Relaxed crystal structures

Al2TiO5 (Cc), relaxed in r2SCAN:
{"group": "Cc", "cell": {"a": 9.805, "b": 4.815, "c": 6.776, "beta": 111.25}, "sites": [["Al", "4a", 0, -0.0054, 0], ["Ti", "4a", 0.1422, 0.502, 0.2285], ["Al", "4a", 0.8733, 0.4947, 0.2694], ["O", "4a", 0.0836, 0.3311, 0.9454], ["O", "4a", 0.9168, 0.3394, 0.5451], ["O", "4a", 0.1895, 0.8458, 0.1482], ["O", "4a", 0.8183, 0.8375, 0.3418], ["O", "4a", 0.998, 0.1935, 0.2458]]}

Ga2GeO5 (C2/c), relaxed in r2SCAN:
{"group": "C2/c", "cell": {"a": 9.878, "b": 4.935, "c": 6.874, "beta": 111.02}, "sites": [["Ge", "4a", 0, 0, 0], ["Ga", "8f", 0.1369, 0.5057, 0.2294], ["O", "8f", 0.084, 0.3287, 0.9537], ["O", "8f", 0.1809, 0.8497, 0.1443], ["O", "4e", 0, 0.1898, 0.25]]}

Al2GeO5 (P-1), relaxed in r2SCAN:
{"group": "P-1", "cell": {"a": 5.339, "b": 5.326, "c": 6.739, "alpha": 108.65, "beta": 108.37, "gamma": 53.54}, "sites": [["Al", "1a", 0, 0, 0], ["Al", "1b", 0, 0, 0.5], ["Ge", "2i", 0.6334, 0.6373, 0.2243], ["Al", "2i", 0.3685, 0.3689, 0.2795], ["O", "2i", 0.7501, 0.4253, 0.9512], ["O", "2i", 0.5782, 0.2571, 0.555], ["O", "2i", 0.3436, 0.0303, 0.1551], ["O", "2i", 0.9707, 0.6565, 0.3481], ["O", "2i", 0.7971, 0.203, 0.2495]]}

Al2GeO5 (Cc), relaxed in r2SCAN:
{"group": "Cc", "cell": {"a": 9.507, "b": 4.81, "c": 6.763, "beta": 111.07}, "sites": [["Al", "4a", 0, 0.9937, 0], ["Ge", "4a", 0.1334, 0.5023, 0.2201], ["Al", "4a", 0.8685, 0.5024, 0.2778], ["O", "4a", 0.087, 0.3345, 0.9483], ["O", "4a", 0.9191, 0.3421, 0.554], ["O", "4a", 0.1885, 0.842, 0.1536], ["O", "4a", 0.8141, 0.8459, 0.3455], ["O", "4a", 0.0029, 0.2032, 0.2487]]}

Ga2SiO5 (C2/c), relaxed in r2SCAN:
{"group": "C2/c", "cell": {"a": 9.777, "b": 4.772, "c": 6.718, "beta": 111.21}, "sites": [["Si", "4a", 0, 0, 0], ["Ga", "8f", 0.1393, 0.5019, 0.239], ["O", "8f", 0.0835, 0.3154, 0.9591], ["O", "8f", 0.1735, 0.8537, 0.1367], ["O", "4e", 0, 0.1745, 0.25]]}
